Relaxed structures from a DFT study of these cases:
- an O vacancy near the interface of amorphous Al2O3 on amorphous InGaZn4O7
- an O vacancy with added H near the interface of amorphous Al2O3 on amorphous InGaZn4O7

They can include metastable forms and reference structures, such as a clean host or a free molecule. Learned potentials proposed many of the starting structures, and made any amorphous part.

A periodic cell (Al52Ga11HIn11O154Zn44, charge +1), relaxed in r2SCAN:
273
Lattice="11 0 0 0 11 0 0 0 25.5228" pbc="T T T"
Al 3.671 1.348 0.029
Zn 3.605 4.392 0.045
Zn 0.603 1.335 0.177
O 5.561 3.909 0.17
O 8.599 7.747 0.163
Al 10.726 4.58 0.338
Zn 2.298 6.947 0.342
Zn 10.555 7.901 0.429
Zn 5.126 8.633 0.357
Ga 6.689 0.497 0.508
O 7.052 9.729 0.563
In 7.595 5.816 0.663
O 3.244 8.832 0.782
Zn 8.646 2.318 1.396
O 3.01 5.595 1.441
O 6.03 7.2 1.424
O 3.981 1.869 1.693
O 10.452 1.561 1.801
O 6.903 1.361 2.116
O 7.785 3.984 2.055
O 10.874 4.471 2.131
O 0.881 7.605 2.096
In 7.763 8.45 2.11
In 5.734 3.195 2.261
Zn 4.477 6.528 2.376
Zn 1.367 5.706 2.573
O 8.705 6.599 2.572
Zn 2.379 8.888 2.602
Zn 10.688 10.898 2.751
Ga 3.057 0.955 3.024
O 9.545 9.354 2.961
O 1.668 10.676 3.017
Zn 0.33 2.779 3.161
O 4.877 4.873 3.301
Zn 10.488 7.67 3.517
In 8.947 4.812 3.64
O 3.789 7.9 3.63
O 6.953 9.587 3.636
Zn 6.296 0.629 3.847
O 2.159 2.417 3.799
O 4.384 10.986 3.835
O 5.504 2.517 4.358
Zn 5.278 8.943 4.421
O 1.943 5.459 4.451
In 3.43 3.842 4.62
Ga 8.64 10.011 4.601
O 10.194 3.366 4.704
O 10.269 0.174 4.77
Zn 5.736 5.736 4.814
O 0.919 8.393 4.862
O 9.95 6.318 5.045
Zn 2.597 7.299 5.083
Zn 1.047 10.348 5.06
O 7.559 5.009 5.274
O 7.654 0.431 5.356
O 6.332 7.375 5.544
Zn 4.225 0.463 5.718
In 0.368 4.825 5.755
O 8.893 8.648 5.828
Zn 9.393 1.554 5.917
Ga 8.111 6.857 5.891
O 4.619 4.657 6.074
O 2.365 0.189 6.209
In 6.417 3.23 6.166
O 5.059 9.734 6.193
In 10.743 7.951 6.589
O 1.771 3.555 6.687
O 3.194 7.709 6.871
Zn 6.611 10.802 6.895
O 5.329 1.45 7.027
Zn 1.453 1.629 7.019
O 8.144 2.443 7.151
Zn 5.246 8.108 7.189
O 0.535 6.151 7.457
Zn 2.709 9.572 7.464
O 10.646 1.439 7.615
O 8.684 6.85 7.725
O 0.732 9.373 7.654
Zn 4.613 5.102 7.957
O 6.192 4.029 8.201
Zn 2.266 6.819 8.3
Zn 4.142 1.169 8.542
Zn 9.649 2.855 8.525
Ga 1.909 3.825 8.541
O 5.54 6.753 8.497
O 6.721 9.7 8.466
Zn 10.991 10.81 8.675
Zn 6.891 2.313 8.766
Zn 7.253 5.619 8.771
O 2.475 2.094 8.898
Zn 10.227 5.708 8.967
O 3.75 10.294 8.953
O 3.07 5.106 9.131
In 8.252 8.472 9.062
O 8.732 4.462 9.314
O 0.348 3.988 9.474
O 9.444 10.053 9.702
O 5.564 1.416 9.915
O 2.364 7.669 9.976
O 8.509 2.016 10.057
Zn 5.599 10.251 10.056
Zn 5.448 7.271 10.349
O 1.049 10.941 10.325
O 10.441 7.038 10.363
O 7.462 7.059 10.376
Ga 8.483 0.314 10.72
In 2.767 9.611 10.748
In 2.016 1.691 10.962
Ga 8.3 3.653 11.019
Zn 3.406 5.123 11.189
Ga 1.06 7.272 11.193
O 4.731 8.845 11.223
Ga 5.226 2.386 11.418
O 6.498 3.772 11.422
Zn 0.309 4.434 11.438
O 7.001 10.57 11.386
Zn 10.696 9.835 11.467
O 3.562 3.189 11.55
Zn 8.891 6.847 11.688
O 3.421 0.373 11.834
O 9.454 4.857 11.844
O 4.912 6.122 11.926
O 1.667 5.74 12.129
O 9.625 0.291 12.175
O 0.566 2.631 12.162
O 1.166 8.823 12.17
O 9.218 8.62 12.538
Zn 6.39 5.242 12.764
Zn 4.826 7.887 12.933
Ga 10.06 1.824 13.011
O 8.417 2.711 13.031
Zn 7.652 9.712 12.95
O 5.274 1.724 13.312
Al 3.757 0.546 13.54
O 7.913 6.207 13.612
Zn 9.185 4.773 13.791
O 3.177 7.487 13.896
Zn 4.39 3.446 14.012
Al 2.082 6.073 14.019
Zn 10.36 8.272 13.956
O 6.4 8.491 14.05
Zn 1.397 2.855 14.103
Ga 7.024 2.215 14.189
O 2.739 4.376 14.209
O 2.283 1.05 14.333
O 6.283 4.021 14.421
O 0.529 6.923 14.443
O 4.245 10.036 14.362
O 10.782 4.196 14.485
O 10.753 1.561 14.622
O 7.263 10.887 14.559
H 1.464 9.69 14.85
Al 7.589 7.437 14.903
Al 2.979 8.873 14.938
Al 0.763 0.326 15.318
Al 5.856 9.914 15.254
O 9.116 8.008 15.635
O 7.88 1.959 15.82
O 9.955 10.45 15.782
Al 8.393 0.272 15.909
O 4.232 2.834 15.884
Al 6.179 4.93 16.017
O 4.501 5.417 16.072
O 2.085 5.931 16.09
Al 10.839 3.877 16.183
Al 3.051 4.242 16.18
O 6.822 6.553 16.163
Al 0.503 6.681 16.194
O 1.503 3.231 16.312
O 5.371 0.178 16.567
O 3.274 8.43 16.574
O 6.485 8.981 16.65
O 10.308 5.548 16.796
Al 9.915 9.064 16.87
O 1.034 0.509 16.986
O 7.573 4.291 16.965
O 0.485 8.25 17.026
Al 4.813 1.758 17.104
O 9.88 2.996 17.296
Al 3.562 6.325 17.408
Al 8.015 2.605 17.519
O 7.887 0.033 17.646
Al 1.666 1.968 17.586
Al 8.767 5.386 17.686
Al 6.478 7.517 17.766
Al 2.065 8.661 17.846
Al 6.212 10.291 17.95
O 3.328 1.536 18.039
O 3.188 4.577 17.987
O 6.16 2.478 18.091
O 5.081 6.572 18.398
O 7.841 6.627 18.538
O 2.477 7.139 18.588
O 9.599 9.444 18.599
O 2.342 10.03 18.865
O 1.117 2.896 18.979
O 6.038 8.851 19.036
O 8.811 1.92 19.088
Al 9.032 0.152 19.203
Al 10.235 3.08 19.162
O 9.219 4.59 19.228
O 5.227 0.197 19.31
Al 3.446 0.335 19.308
Al 2.557 4.126 19.556
Al 5.777 3.107 19.691
O 6.486 4.703 20.038
Al 5.223 5.939 20.045
Al 10.065 8.512 20.024
O 1.17 5.285 20.052
O 0.797 8.405 20.117
O 10.755 0.268 20.241
O 4.004 3.067 20.164
Al 8.174 5.663 20.201
Al 2.074 6.94 20.312
Al 1.259 10.138 20.425
O 9.364 7.02 20.457
Al 5.107 8.645 20.54
O 7.85 10.786 20.522
O 3.613 5.562 20.623
O 2.527 0.406 20.817
Al 6.217 0.347 20.874
O 10.56 3.033 20.988
O 3.377 8.32 20.951
O 6.033 2.085 21.121
O 5.923 7.155 21.15
Al 0.578 4.396 21.43
O 9.605 9.195 21.625
O 5.356 9.987 21.63
Al 10.817 1.425 21.677
Al 4.411 2.602 21.867
O 2.188 3.801 22.035
O 8.392 5.588 22.046
O 1.877 6.645 22.126
Al 9.087 7.33 22.184
Al 8.483 10.477 22.21
O 1.011 10.07 22.361
O 9.301 1.119 22.52
Al 3.326 5.327 22.498
Al 2.421 0.317 22.596
Al 3.027 8.065 22.729
O 4.055 1.133 22.775
O 4.768 4.077 22.819
O 6.898 0.323 22.948
O 1.141 1.612 22.941
O 10.805 4.857 22.967
O 7.677 7.972 22.977
O 4.268 6.823 23.131
Al 6.03 7.221 23.061
Al 8.986 4.605 23.346
O 10.484 7.509 23.283
O 7.599 3.384 23.392
Al 10.678 9.319 23.378
Al 5.127 10.555 23.371
Al 7.957 1.662 23.533
O 3.317 9.84 23.48
Al 0.861 6.364 23.652
Al 1.704 3.266 23.761
O 9.022 9.948 23.888
Al 6.09 4.228 24.004
O 2.332 5.099 24.09
O 5.8 8.868 24.081
O 6.589 5.892 24.201
O 1.994 7.866 24.214
Al 7.753 8.893 24.544
O 3.085 2.738 24.739
Al 2.172 9.564 25.006
O 5.1 0.407 25.077
O 0.449 3.167 25.091
O 9.11 4.73 25.133
O 0.35 9.538 25.094
O 8.052 1.473 25.262
O 0.389 6.149 25.425
O 2.227 0.32 25.491

A periodic cell (Al52Ga11HIn11O154Zn44, charge +2, net moment 1 μB), relaxed in r2SCAN:
273
Lattice="11 0 0 0 11 0 0 0 25.5228" pbc="T T T"
Al 3.598 1.356 0.012
Zn 3.497 4.349 0.057
Zn 0.548 1.345 0.213
O 5.441 3.804 0.169
O 8.573 7.751 0.195
Al 10.648 4.567 0.357
Zn 2.216 6.942 0.381
Zn 5.085 8.625 0.415
Ga 6.63 0.489 0.513
Zn 10.507 7.865 0.548
O 7.022 9.726 0.569
In 7.563 5.819 0.695
O 3.195 8.815 0.803
Zn 8.604 2.305 1.411
O 2.974 5.578 1.438
O 6.008 7.195 1.452
O 3.9 1.876 1.679
O 10.415 1.559 1.833
O 6.854 1.369 2.112
O 7.74 3.977 2.068
O 10.833 4.457 2.148
O 0.871 7.571 2.114
In 7.747 8.45 2.129
In 5.672 3.181 2.266
Zn 4.448 6.5 2.378
Zn 1.344 5.669 2.597
O 8.692 6.593 2.574
Zn 2.36 8.873 2.651
Zn 10.726 10.885 2.765
O 9.554 9.353 2.941
Ga 3.046 0.946 3.043
O 1.675 10.667 3.022
Zn 0.335 2.762 3.177
O 4.877 4.868 3.326
In 8.952 4.807 3.636
Zn 10.494 7.685 3.561
O 3.801 7.889 3.627
O 6.959 9.586 3.654
Zn 6.328 0.597 3.823
O 2.16 2.418 3.827
O 4.414 10.965 3.781
O 5.436 2.484 4.399
Zn 5.248 8.978 4.422
O 1.956 5.455 4.455
Ga 8.673 10.029 4.583
O 10.215 3.368 4.723
In 3.437 3.844 4.668
O 10.312 0.17 4.768
Zn 5.749 5.779 4.819
O 0.96 8.381 4.848
O 9.967 6.308 5.044
Zn 2.627 7.28 5.092
Zn 1.067 10.337 5.17
O 7.683 0.446 5.331
O 7.571 5.025 5.266
Zn 4.36 0.608 5.641
O 6.385 7.407 5.553
In 0.387 4.841 5.765
O 8.966 8.658 5.774
Zn 9.459 1.592 5.854
Ga 8.165 6.891 5.885
O 2.502 0.28 6.127
In 6.469 3.27 6.141
O 4.669 4.677 6.089
O 5.033 9.783 6.198
In 10.789 7.988 6.608
O 1.861 3.606 6.671
O 3.315 7.704 6.84
Zn 1.559 1.684 6.919
Zn 6.663 10.784 6.873
O 5.458 1.474 7.046
O 8.235 2.48 7.091
Zn 5.397 8.152 7.211
Zn 2.944 9.625 7.305
O 0.618 6.198 7.438
O 0.876 9.511 7.446
O 10.767 1.501 7.541
O 8.775 6.941 7.715
Zn 4.713 5.127 7.971
O 6.288 4.046 8.202
Zn 2.382 6.83 8.249
Zn 9.767 2.897 8.43
O 6.777 9.609 8.399
Zn 4.266 1.188 8.547
Ga 2.006 3.834 8.53
O 5.652 6.768 8.517
Zn 0.143 10.871 8.577
Zn 7.003 2.299 8.664
Zn 7.35 5.674 8.701
O 2.622 2.135 8.925
O 3.89 10.304 8.902
Zn 10.353 5.789 8.971
O 8.869 4.536 9.149
O 3.154 5.124 9.127
In 8.347 8.499 9.163
O 0.44 4.017 9.442
O 9.552 10.159 9.59
O 5.756 1.399 9.89
O 2.401 7.682 9.922
O 8.628 2.094 10.011
Zn 5.689 10.199 10.036
O 10.478 7.181 10.322
O 1.167 10.974 10.26
O 7.596 7.042 10.447
Zn 5.598 7.28 10.378
Ga 8.535 0.382 10.629
In 2.878 9.612 10.639
Ga 8.463 3.808 10.828
In 2.196 1.689 10.973
Ga 1.118 7.261 11.138
Zn 3.464 5.144 11.154
O 4.777 8.806 11.242
Ga 5.505 2.467 11.337
Zn 10.754 9.938 11.287
O 7.209 10.343 11.252
O 6.729 3.861 11.388
Zn 0.436 4.338 11.421
O 3.813 3.224 11.593
O 3.586 0.335 11.738
O 9.61 4.888 11.759
Zn 9.043 6.951 11.811
O 4.98 6.088 11.876
O 1.267 8.889 12.043
O 9.61 0.346 12.149
O 1.694 5.721 12.069
O 0.704 2.551 12.152
O 9.449 8.714 12.622
Zn 6.52 5.329 12.719
Zn 4.693 7.728 12.926
Ga 10.177 1.817 13.035
Zn 7.964 9.872 12.983
O 5.743 1.624 13.091
Al 4.208 0.57 13.35
O 8.624 2.826 13.267
O 8.092 6.149 13.621
Zn 0.106 8.799 13.638
Zn 4.232 3.377 13.717
Zn 9.397 4.721 13.722
O 2.975 7.419 13.899
Al 1.809 5.98 14.038
O 0.233 6.954 14.129
O 3.234 1.724 14.156
Ga 7.065 2.498 14.171
Zn 1.544 2.652 14.199
O 6.253 8.098 14.154
O 4.237 9.975 14.2
O 6.118 4.143 14.303
O 0.07 4.18 14.348
O 2.829 4.524 14.307
O 0.029 1.345 14.539
O 7.105 10.505 14.592
Al 2.859 8.932 14.724
Al 7.636 7.27 14.925
Al 5.726 9.519 15.143
Al 10.832 6.872 15.837
O 9.126 7.988 15.776
O 7.616 1.906 15.878
Al 5.854 4.793 16.031
O 1.358 5.795 16.023
H 0.752 9.049 15.975
Al 7.555 0.181 16.146
Al 0.18 4.252 16.114
Al 3.09 4.349 16.145
O 9.354 10.825 16.125
Al 10.473 1.23 16.174
O 4.648 3.284 16.193
O 4.31 5.771 16.16
O 1.706 3.177 16.253
O 6.955 6.38 16.294
O 3.009 8.912 16.41
O 5.495 0.234 16.538
O 9.889 5.56 16.529
O 6.164 8.853 16.742
O 0.387 8.557 16.779
O 10.19 2.917 16.906
Al 9.635 9.281 16.881
O 7.291 4.161 16.972
Al 4.857 1.807 17.116
O 0.707 0.628 17.187
Al 8.384 5.446 17.461
Al 1.683 1.982 17.56
Al 7.788 2.6 17.575
Al 3.62 6.241 17.721
Al 2.031 8.8 17.811
O 3.322 1.467 17.933
Al 6.408 7.458 17.887
O 7.568 10.856 17.912
O 3.061 4.611 18.012
Al 5.925 10.187 18.064
O 6.138 2.319 18.303
O 2.474 7.279 18.538
O 5.121 6.434 18.577
O 9.513 9.39 18.625
O 8.949 1.822 18.742
O 7.778 6.617 18.663
O 1.132 2.932 18.944
O 9.09 4.458 18.929
O 2.188 10.111 18.898
Al 10.271 3.067 18.983
O 5.889 8.761 19.138
Al 8.905 0.089 19.228
O 5.038 0.11 19.404
Al 3.301 0.399 19.36
Al 2.501 4.129 19.621
Al 5.701 3.055 19.817
O 1.121 5.333 20.016
Al 9.973 8.385 20.001
O 6.487 4.609 20.125
Al 8.248 5.525 20.142
O 0.712 8.413 20.08
O 3.909 3.001 20.173
Al 5.257 5.86 20.242
O 10.605 0.259 20.291
Al 1.978 6.998 20.314
O 9.513 6.801 20.469
Al 1.103 10.161 20.455
O 3.577 5.526 20.638
Al 5 8.594 20.648
O 7.752 10.899 20.571
Al 6.092 0.31 20.947
O 2.374 0.431 20.865
O 10.462 3.071 20.854
O 3.268 8.296 20.981
O 5.892 2.034 21.233
O 5.849 7.141 21.28
Al 0.472 4.437 21.384
O 9.34 9.075 21.497
Al 10.693 1.487 21.651
O 5.27 9.943 21.707
Al 4.254 2.569 21.929
O 2.088 3.797 21.978
O 8.309 5.529 22.01
O 1.788 6.629 22.125
Al 9.005 7.289 22.161
Al 8.44 10.477 22.201
O 0.879 10.03 22.393
O 9.206 1.152 22.522
Al 3.227 5.319 22.518
Al 2.284 0.3 22.651
O 3.925 1.096 22.828
O 4.664 4.064 22.828
Al 2.931 8.041 22.772
O 1.009 1.631 22.918
O 6.83 0.273 23.005
O 10.714 4.809 22.954
O 7.63 7.86 23.081
O 4.168 6.8 23.179
Al 5.951 7.192 23.164
O 10.413 7.496 23.258
O 7.498 3.363 23.412
Al 8.881 4.586 23.358
Al 5.042 10.508 23.433
Al 10.65 9.266 23.504
O 3.219 9.8 23.502
Al 7.865 1.644 23.555
Al 1.57 3.27 23.743
Al 0.77 6.343 23.667
O 8.998 9.914 23.848
Al 5.987 4.183 24.037
O 2.213 5.069 24.071
O 5.729 8.837 24.124
O 1.889 7.843 24.239
O 6.488 5.838 24.269
Al 7.723 8.874 24.564
O 2.965 2.727 24.71
O 5.025 0.383 25.106
O 0.352 3.157 25.101
O 9.038 4.723 25.137
Al 2.115 9.543 25.053
O 0.293 9.505 25.189
O 8.009 1.453 25.277
O 2.152 0.319 25.442
O 0.308 6.131 25.437

A periodic cell (Al52Ga11HIn11O154Zn44, charge +1), relaxed in r2SCAN:
273
Lattice="11 0 0 0 11 0 0 0 25.5228" pbc="T T T"
O 2.144 0.321 -0.002
Al 3.585 1.359 0.05
Zn 3.524 4.376 0.056
Zn 0.532 1.341 0.223
O 5.465 3.842 0.175
O 8.556 7.761 0.188
Al 10.645 4.581 0.363
Zn 2.224 6.947 0.371
Zn 5.072 8.63 0.395
Ga 6.62 0.5 0.514
Zn 10.501 7.891 0.504
O 6.998 9.734 0.577
In 7.548 5.822 0.675
O 3.188 8.827 0.801
Zn 8.601 2.3 1.434
O 2.973 5.592 1.448
O 5.996 7.199 1.442
O 3.92 1.872 1.711
O 10.408 1.556 1.854
O 6.851 1.365 2.124
O 7.741 3.978 2.071
O 0.859 7.586 2.108
In 7.737 8.453 2.124
O 10.829 4.469 2.154
In 5.677 3.186 2.276
Zn 4.449 6.505 2.387
Zn 1.341 5.687 2.597
O 8.679 6.596 2.575
Zn 2.355 8.875 2.645
Zn 10.725 10.885 2.793
O 9.541 9.357 2.949
Ga 3.043 0.941 3.065
O 1.673 10.662 3.053
Zn 0.331 2.769 3.18
O 4.868 4.868 3.336
In 8.945 4.81 3.639
Zn 10.479 7.68 3.552
O 3.792 7.891 3.634
O 6.949 9.576 3.662
Zn 6.32 0.597 3.838
O 2.154 2.417 3.834
O 4.409 10.963 3.811
O 5.449 2.487 4.408
Zn 5.246 8.964 4.44
O 1.949 5.448 4.458
Ga 8.66 10.014 4.595
O 10.204 3.36 4.725
In 3.432 3.837 4.68
O 10.301 0.154 4.79
Zn 5.741 5.761 4.837
O 0.941 8.364 4.854
O 9.958 6.296 5.046
Zn 2.615 7.277 5.093
Zn 1.053 10.316 5.206
O 7.673 0.43 5.348
O 7.566 5.011 5.277
O 6.373 7.391 5.568
Zn 4.35 0.576 5.675
In 0.382 4.822 5.767
O 8.95 8.641 5.785
Zn 9.453 1.573 5.878
Ga 8.152 6.872 5.898
O 4.661 4.662 6.106
O 2.495 0.255 6.155
In 6.466 3.25 6.162
O 5.039 9.762 6.218
In 10.775 7.963 6.614
O 1.857 3.587 6.675
O 3.304 7.691 6.843
Zn 6.664 10.764 6.898
Zn 1.559 1.662 6.955
O 5.452 1.452 7.066
O 8.227 2.459 7.115
Zn 5.391 8.134 7.235
Zn 2.922 9.599 7.346
O 0.604 6.174 7.439
O 0.852 9.502 7.439
O 10.758 1.48 7.555
O 8.764 6.914 7.725
Zn 4.701 5.101 7.994
O 6.276 4.023 8.216
Zn 2.382 6.784 8.241
O 6.777 9.582 8.419
Zn 9.759 2.874 8.459
Ga 2.002 3.807 8.54
O 5.639 6.745 8.537
Zn 4.267 1.159 8.574
Zn 0.139 10.853 8.6
Zn 6.993 2.288 8.704
Zn 7.336 5.652 8.738
O 2.608 2.099 8.917
O 3.883 10.276 8.93
Zn 10.323 5.755 8.969
O 3.144 5.093 9.147
O 8.841 4.503 9.185
In 8.353 8.473 9.188
O 0.418 3.989 9.424
O 9.55 10.14 9.604
O 5.748 1.364 9.924
O 2.385 7.667 9.891
O 8.616 2.065 10.034
Zn 5.688 10.165 10.068
O 10.449 7.164 10.295
O 1.169 10.955 10.272
Zn 5.587 7.25 10.404
O 7.588 7.023 10.467
Ga 8.535 0.354 10.655
In 2.871 9.57 10.675
Ga 8.452 3.772 10.879
In 2.214 1.652 10.992
Ga 1.1 7.229 11.101
Zn 3.459 5.085 11.216
O 4.774 8.776 11.27
Zn 10.751 9.91 11.309
O 7.22 10.297 11.272
Ga 5.478 2.428 11.381
O 6.706 3.823 11.406
Zn 0.428 4.301 11.41
O 3.779 3.162 11.577
O 3.571 0.274 11.8
O 9.614 4.875 11.764
Zn 9.048 6.942 11.831
O 4.977 6.059 11.893
O 1.672 5.694 12.041
O 1.248 8.838 12.005
O 0.706 2.524 12.145
O 9.62 0.328 12.165
O 9.496 8.701 12.646
Zn 6.518 5.305 12.741
Ga 10.19 1.803 13.042
Zn 4.684 7.693 12.969
Zn 7.98 9.818 13.006
O 5.713 1.598 13.136
O 8.636 2.818 13.24
Al 4.171 0.495 13.421
O 8.101 6.148 13.606
Zn 9.431 4.75 13.738
Zn 0.173 8.768 13.674
Zn 4.285 3.29 13.885
O 2.96 7.377 13.882
Al 1.789 5.937 14.018
O 6.296 8.116 14.14
O 3.218 1.665 14.216
Ga 7.095 2.463 14.171
Zn 1.563 2.657 14.202
O 0.243 6.931 14.166
O 6.174 4.114 14.317
O 0.106 4.193 14.331
O 2.843 4.489 14.253
O 4.202 9.911 14.325
O 0.032 1.361 14.554
H 1.36 9.58 14.643
O 7.12 10.531 14.583
Al 7.687 7.285 14.924
Al 2.863 8.791 14.879
Al 5.763 9.522 15.149
O 9.132 8.031 15.747
O 7.636 1.881 15.874
Al 10.915 6.922 15.911
Al 5.888 4.808 16.031
O 1.441 5.772 16.003
Al 7.637 0.148 16.14
Al 0.209 4.265 16.105
Al 3.09 4.426 16.129
O 4.367 5.786 16.054
Al 10.492 1.238 16.193
O 1.74 3.198 16.238
O 4.644 3.286 16.161
O 9.405 10.804 16.156
O 6.996 6.373 16.272
O 5.441 0.224 16.537
O 9.936 5.571 16.518
O 3.135 8.38 16.551
O 6.257 8.893 16.737
O 10.23 2.933 16.903
O 0.351 8.373 16.927
Al 9.797 9.244 16.885
O 7.316 4.147 16.989
Al 4.824 1.808 17.095
O 0.712 0.665 17.231
Al 8.421 5.444 17.45
Al 3.569 6.506 17.51
Al 1.679 2.032 17.555
Al 7.729 2.551 17.582
Al 1.894 8.678 17.801
O 3.301 1.477 17.927
O 3.097 4.777 17.933
Al 6.438 7.492 17.872
O 7.543 10.986 17.917
Al 5.941 10.223 18.053
O 6.08 2.34 18.297
O 5.062 6.553 18.489
O 7.767 6.61 18.637
O 2.408 7.238 18.633
O 9.469 9.45 18.627
O 8.944 1.878 18.752
O 2.164 10.054 18.825
O 1.147 3.034 18.902
Al 10.28 3.113 18.965
O 9.133 4.516 18.95
O 5.945 8.808 19.14
Al 8.895 0.134 19.221
Al 3.267 0.339 19.29
O 5.006 0.105 19.386
Al 2.516 4.255 19.499
Al 5.648 3.117 19.797
Al 9.947 8.456 20.002
O 3.867 3.105 20.119
O 6.448 4.671 20.078
O 1.119 5.333 20.074
Al 8.232 5.562 20.126
Al 5.212 5.934 20.142
O 0.68 8.427 20.133
O 10.599 0.269 20.28
Al 1.972 7.009 20.348
Al 1.093 10.16 20.42
O 9.431 6.892 20.455
O 3.567 5.583 20.645
Al 5 8.643 20.63
O 7.733 10.948 20.574
O 2.363 0.424 20.808
O 10.498 3.045 20.848
Al 6.057 0.365 20.912
O 3.267 8.35 21.002
O 5.814 2.078 21.201
O 5.828 7.169 21.246
Al 0.535 4.365 21.402
O 9.368 9.136 21.547
Al 10.692 1.47 21.654
O 5.274 9.988 21.702
Al 4.138 2.643 21.887
O 2.159 3.758 22.046
O 8.34 5.529 22.003
O 1.805 6.647 22.152
Al 8.999 7.303 22.157
Al 8.4 10.512 22.209
O 0.876 10.06 22.377
O 9.203 1.167 22.535
Al 3.25 5.349 22.529
Al 2.279 0.312 22.606
O 3.886 1.141 22.795
O 4.663 4.091 22.833
Al 2.936 8.073 22.779
O 1.006 1.634 22.928
O 6.812 0.324 23.017
O 10.755 4.784 22.957
Al 5.946 7.21 23.132
O 7.62 7.878 23.061
O 4.173 6.834 23.193
Al 8.909 4.586 23.346
O 10.408 7.499 23.255
O 7.509 3.381 23.411
Al 10.61 9.293 23.444
Al 5.032 10.561 23.419
O 3.209 9.841 23.51
Al 7.866 1.667 23.571
Al 0.777 6.357 23.666
Al 1.581 3.276 23.781
O 8.959 9.939 23.861
Al 5.993 4.2 24.02
O 2.23 5.093 24.097
O 5.73 8.867 24.11
O 6.487 5.859 24.248
O 1.891 7.867 24.248
Al 7.695 8.886 24.558
O 2.963 2.736 24.761
O 5.015 0.415 25.102
O 0.349 3.16 25.125
O 9.043 4.739 25.128
O 0.27 9.531 25.144
Al 2.096 9.565 25.051
O 8.003 1.471 25.293
O 0.304 6.145 25.436
